Relaxed crystal structures

Li2ZnSiS4 (Pc), relaxed in r2SCAN:
{"group": "Pc", "cell": {"a": 6.178, "b": 6.453, "c": 9.926, "beta": 128.21}, "sites": [["Li", "2a", 0, 0.1564, 0], ["Li", "2a", 0.2505, 0.3243, 0.7567], ["Zn", "2a", 0.7407, 0.319, 0.2487], ["Si", "2a", 0.4942, 0.1792, 0.5016], ["S", "2a", 0.1455, 0.1907, 0.4978], ["S", "2a", 0.3869, 0.3194, 0.2736], ["S", "2a", 0.6116, 0.1334, 0.0075], ["S", "2a", 0.8297, 0.3335, 0.7265]]}

LiMgZnAlS4 (Pc), relaxed in r2SCAN:
{"group": "Pc", "cell": {"a": 6.285, "b": 6.635, "c": 10.048, "beta": 128.68}, "sites": [["Li", "2a", 0, 0.1618, 0], ["Mg", "2a", 0.2513, 0.3318, 0.7538], ["Zn", "2a", 0.7438, 0.3262, 0.2493], ["Al", "2a", 0.4977, 0.1736, 0.5018], ["S", "2a", 0.1312, 0.1797, 0.4943], ["S", "2a", 0.385, 0.32, 0.2631], ["S", "2a", 0.6206, 0.1484, 0.0087], ["S", "2a", 0.8455, 0.3361, 0.7382]]}

LiZnBeAlS4 (Pc), relaxed in r2SCAN:
{"group": "Pc", "cell": {"a": 6.077, "b": 6.375, "c": 9.664, "beta": 129.04}, "sites": [["Li", "2a", 0, 0.1604, 0], ["Zn", "2a", 0.2487, 0.3349, 0.7522], ["Al", "2a", 0.746, 0.3292, 0.2486], ["Be", "2a", 0.4988, 0.1772, 0.5006], ["S", "2a", 0.1428, 0.1871, 0.495], ["S", "2a", 0.3958, 0.3209, 0.2697], ["S", "2a", 0.6097, 0.1433, 0.0061], ["S", "2a", 0.8429, 0.3349, 0.7308]]}

LiZnBeAlS4 (I-4), relaxed in r2SCAN:
{"group": "I-4", "cell": {"a": 5.293, "c": 10.322}, "sites": [["Li", "2a", 0, 0, 0], ["Al", "2b", 0, 0, 0.5], ["Zn", "2c", 0, 0.5, 0.25], ["Be", "2d", 0, 0.5, 0.75], ["S", "8g", 0.2764, 0.2419, 0.1304]]}

LiMgZnAlS4 (I-4), relaxed in r2SCAN:
{"group": "I-4", "cell": {"a": 5.548, "c": 10.596}, "sites": [["Li", "2a", 0, 0, 0], ["Al", "2b", 0, 0, 0.5], ["Zn", "2c", 0, 0.5, 0.25], ["Mg", "2d", 0, 0.5, 0.75], ["S", "8g", 0.2558, 0.2709, 0.1211]]}

Li3Zn2Be2Al3S10 (P21), relaxed in r2SCAN:
{"group": "P2_1", "cell": {"a": 7.529, "b": 6.102, "c": 16.175, "beta": 96.05}, "sites": [["Li", "2a", 0.7691, 0.0012, 0.0658], ["Li", "2a", 0.3336, 0.5, 0.3317], ["Li", "2a", 0.8715, 0.0038, 0.4613], ["Al", "2a", 0.277, 0.0003, 0.0699], ["Al", "2a", 0.8305, 0.5013, 0.3258], ["Al", "2a", 0.3654, -0.0025, 0.4679], ["Zn", "2a", 0.0384, 0.4987, 0.1348], ["Zn", "2a", 0.5652, -0.0001, 0.2642], ["Be", "2a", 0.5382, 0.5008, 0.131], ["Be", "2a", 0.0682, 0.0002, 0.2648], ["S", "2a", 0.7592, 0.6052, 0.065], ["S", "2a", 0.2896, 0.6294, 0.0754], ["S", "2a", 0.0491, 0.1144, 0.1394], ["S", "2a", 0.5284, 0.1513, 0.1315], ["S", "2a", 0.5737, 0.6161, 0.2555], ["S", "2a", 0.0597, 0.6507, 0.2676], ["S", "2a", 0.3159, 0.1049, 0.3332], ["S", "2a", 0.8467, 0.1311, 0.3207], ["S", "2a", 0.8562, 0.6122, 0.4596], ["S", "2a", 0.3752, 0.6294, 0.4725]]}

LiZnBeAlS4 (P21), relaxed in r2SCAN:
{"group": "P2_1", "cell": {"a": 7.453, "b": 6.086, "c": 7.306, "beta": 119.03}, "sites": [["Li", "2a", 0.8333, 0, 0.1655], ["Al", "2a", 0.3433, 0.0025, 0.1729], ["Zn", "2a", 0.1729, 0.5, 0.3379], ["Be", "2a", 0.6612, 0.5025, 0.333], ["S", "2a", 0.8249, 0.6078, 0.1694], ["S", "2a", 0.3596, 0.631, 0.1802], ["S", "2a", 0.1804, 0.1156, 0.3496], ["S", "2a", 0.6582, 0.1529, 0.3288]]}

Li3Zn2Be2Al3S10 (P1), relaxed in r2SCAN:
{"group": "P1", "cell": {"a": 7.525, "b": 6.101, "c": 16.17, "alpha": 89.98, "beta": 95.96, "gamma": 90.13}, "sites": [["Li", "1a", 0.767, 0, 0.0667], ["Li", "1a", 0.3309, 0.4975, 0.3334], ["Li", "1a", 0.8785, 0.001, 0.462], ["Li", "1a", 0.2383, 0.4995, 0.935], ["Li", "1a", 0.6813, -0.0019, 0.6717], ["Li", "1a", 0.1429, 0.4989, 0.5406], ["Al", "1a", 0.2703, -0.001, 0.0708], ["Al", "1a", 0.823, 0.4992, 0.3266], ["Al", "1a", 0.3831, -0.0053, 0.4695], ["Al", "1a", 0.7401, 0.4996, 0.9312], ["Al", "1a", 0.1833, 0.0001, 0.6742], ["Al", "1a", 0.649, 0.4956, 0.5335], ["Zn", "1a", 0.5342, 0.4983, 0.1339], ["Zn", "1a", 0.0632, -0.0029, 0.2627], ["Zn", "1a", 0.9767, -0.0005, 0.8666], ["Zn", "1a", 0.4496, 0.499, 0.7384], ["Be", "1a", 0.0333, 0.4985, 0.1327], ["Be", "1a", 0.5615, -0.0015, 0.2671], ["Be", "1a", 0.4757, -0.0011, 0.87], ["Be", "1a", 0.9458, 0.4997, 0.7354], ["S", "1a", 0.785, 0.6046, 0.0659], ["S", "1a", 0.2543, 0.6284, 0.076], ["S", "1a", 0.042, 0.1487, 0.1298], ["S", "1a", 0.5258, 0.1145, 0.1424], ["S", "1a", 0.5707, 0.6491, 0.2664], ["S", "1a", 0.0526, 0.6127, 0.258], ["S", "1a", 0.3415, 0.1016, 0.3345], ["S", "1a", 0.8109, 0.1284, 0.3215], ["S", "1a", 0.8725, 0.6075, 0.4606], ["S", "1a", 0.3888, 0.6264, 0.4745], ["S", "1a", 0.2567, 0.1047, 0.9363], ["S", "1a", 0.7232, 0.1289, 0.9256], ["S", "1a", 0.964, 0.6153, 0.8598], ["S", "1a", 0.4855, 0.6491, 0.872], ["S", "1a", 0.4393, 0.1147, 0.7457], ["S", "1a", 0.9555, 0.1501, 0.7334], ["S", "1a", 0.6981, 0.6042, 0.6681], ["S", "1a", 0.169, 0.6298, 0.6805], ["S", "1a", 0.1562, 0.1076, 0.5396], ["S", "1a", 0.6387, 0.1274, 0.5323]]}

Li3Zn2Be2Al3S10 (Pna21), relaxed in r2SCAN:
{"group": "Pna2_1", "cell": {"a": 32.148, "b": 7.532, "c": 6.103}, "sites": [["Li", "4a", 0.283, 0.1296, 0], ["Li", "4a", 0.4159, 0.6301, 0.4974], ["Li", "4a", 0.4809, 0.1198, 0.0024], ["Al", "4a", 0.2849, 0.6312, -0.0009], ["Al", "4a", 0.4129, 0.1317, 0.4996], ["Al", "4a", 0.4839, 0.627, -0.0043], ["Zn", "4a", 0.3172, 0.8817, 0.4988], ["Zn", "4a", 0.3813, 0.3828, -0.0019], ["Be", "4a", 0.3154, 0.3808, 0.4987], ["Be", "4a", 0.3829, 0.8801, -0.0011], ["S", "4a", 0.2825, 0.1464, 0.6046], ["S", "4a", 0.2876, 0.6155, 0.6284], ["S", "4a", 0.3206, 0.871, 0.1145], ["S", "4a", 0.3145, 0.3899, 0.1488], ["S", "4a", 0.3777, 0.3727, 0.6138], ["S", "4a", 0.3838, 0.8892, 0.6493], ["S", "4a", 0.4165, 0.6468, 0.1029], ["S", "4a", 0.4104, 0.1154, 0.1292], ["S", "4a", 0.4798, 0.1351, 0.6107], ["S", "4a", 0.4862, 0.6185, 0.6276]]}

Li3Zn2Be2Al3S10 (I-42d), relaxed in r2SCAN:
{"group": "I-42d", "cell": {"a": 5.331, "c": 51.676}, "sites": [["Li", "4a", 0, 0, 0], ["Al", "4b", 0, 0, 0.5], ["Al", "8c", 0, 0, 0.0991], ["Zn", "8c", 0, 0, 0.2004], ["Be", "8c", 0, 0, 0.2995], ["Li", "8c", 0, 0, 0.4009], ["S", "16e", 0.2767, 0.2427, 0.0259], ["S", "16e", 0.7423, 0.2226, 0.0732], ["S", "8d", 0.2303, 0.25, 0.125]]}
